Relaxed structures from a DFT study of the gas-phase protolysis SiH(CH3)3 + CH3OH → SiH(CH3)2(OCH3) + CH4

They can include metastable forms and fragments. Learned potentials proposed many of the starting structures.

A free molecule (3 C, 10 H, 1 O and 1 Si atoms, singlet), relaxed in ωB97X-D3(BJ):
15
pbc="F F F"
C 1.117 -1.742 0.997
H 1.178 -2.279 0.033
H 0.267 -2.154 1.571
H 2.043 -1.94 1.56
O 0.991 -0.348 0.807
Si -0.396 0.316 0.199
H -1.54 -0.1 1.069
C -0.727 -0.294 -1.535
H -1.655 0.151 -1.928
H -0.846 -1.389 -1.564
H 0.097 -0.021 -2.212
C -0.169 2.16 0.245
H 0.681 2.461 -0.388
H -1.071 2.674 -0.124
H 0.029 2.506 1.271
